Relaxed point defects in Ni13Pt2 (P-1)

Each is one defect in a periodic cell, named by the atoms that it adds and removes. Nearby atoms may have rearranged, and its site needn't be the most stable one. Unless it was free, the lattice is the bulk crystal's, which may come from another functional.

One interstitial F atom (FNi65Pt10, net moment 53.2 μB), relaxed in r2SCAN with the lattice free:
76
Lattice="-7.1594 1.8501 6.1951 -5.7525 4.7547 -6.167 -1.6093 -8.4585 -6.1838" pbc="T T T"
Ni -6.599 -2.317 -10.462
Ni -8.802 -2.79 -9.229
Ni -5.193 -5.116 -8.813
Pt -5.826 -0.985 -8.499
Ni -6.623 -3.295 -8.042
Ni -7.289 0.979 -7.651
Ni -8.043 -1.413 -7.276
Ni -4.448 -3.746 -6.952
Ni -8.803 -3.758 -6.926
Ni -5.198 -6.087 -6.529
Ni -9.437 0.524 -6.498
Ni -5.104 0.472 -6.511
Ni -10.195 -1.861 -6.157
Ni -5.868 -1.872 -6.155
Ni -5.764 4.737 -6.168
Ni -6.625 -4.231 -5.793
Ni -6.531 2.356 -5.792
Ni -3.034 -6.558 -5.398
Ni -11.615 0.027 -5.35
Ni -7.285 0.015 -5.369
Ni -12.35 -2.332 -5.043
Ni -8.035 -2.315 -5.029
Ni -3.698 -2.308 -5.03
Ni -7.927 4.295 -5.009
Ni -8.768 -4.7 -4.656
Ni -4.44 -4.681 -4.676
Ni -4.307 1.864 -4.662
Ni -8.666 1.898 -4.633
Ni -5.178 -7.026 -4.297
Ni -9.437 -0.453 -4.261
Ni -5.096 -0.449 -4.267
Pt -10.224 -2.765 -3.82
Pt -5.889 -2.746 -3.803
Pt -10.108 3.799 -3.8
Pt -5.747 3.781 -3.84
Ni -6.621 -5.174 -3.509
Ni -2.278 -5.2 -3.517
Ni -10.852 1.356 -3.471
Ni -6.515 1.368 -3.494
Ni -8.024 -3.246 -2.626
Ni -3.686 -3.222 -2.626
Ni -12.272 3.29 -2.626
Ni -7.931 3.342 -2.607
Pt -8.78 -5.687 -2.31
Pt -4.431 -5.633 -2.311
Pt -8.64 0.869 -2.311
Pt -4.322 0.889 -2.313
F -10.606 5.526 -2.115
Ni -9.451 -1.435 -1.852
Ni -5.11 -1.409 -1.852
Ni -10.22 -3.762 -1.473
Ni -10.107 2.772 -1.457
Ni -5.777 2.822 -1.465
Ni -5.88 -3.713 -1.446
Ni -6.597 -6.057 -1.099
Ni -10.848 0.412 -1.092
Ni -6.506 0.448 -1.077
Ni -2.179 0.446 -1.102
Ni -2.929 -1.886 -0.751
Ni -7.283 -1.867 -0.749
Ni -11.541 4.603 -0.714
Ni -8.024 -4.228 -0.328
Ni -7.922 2.372 -0.336
Ni -8.682 -0.006 0.036
Ni -4.344 0.004 0.035
Ni -9.447 -2.373 0.392
Ni -5.108 -2.363 0.407
Ni -9.344 4.213 0.384
Ni -10.088 1.853 0.824
Ni -5.758 1.889 0.82
Ni -6.511 -0.45 1.17
Ni -7.255 -2.852 1.532
Ni -7.913 1.414 1.915
Pt -8.708 -0.903 2.373
Ni -9.351 3.23 2.688
Ni -7.957 0.43 4.321
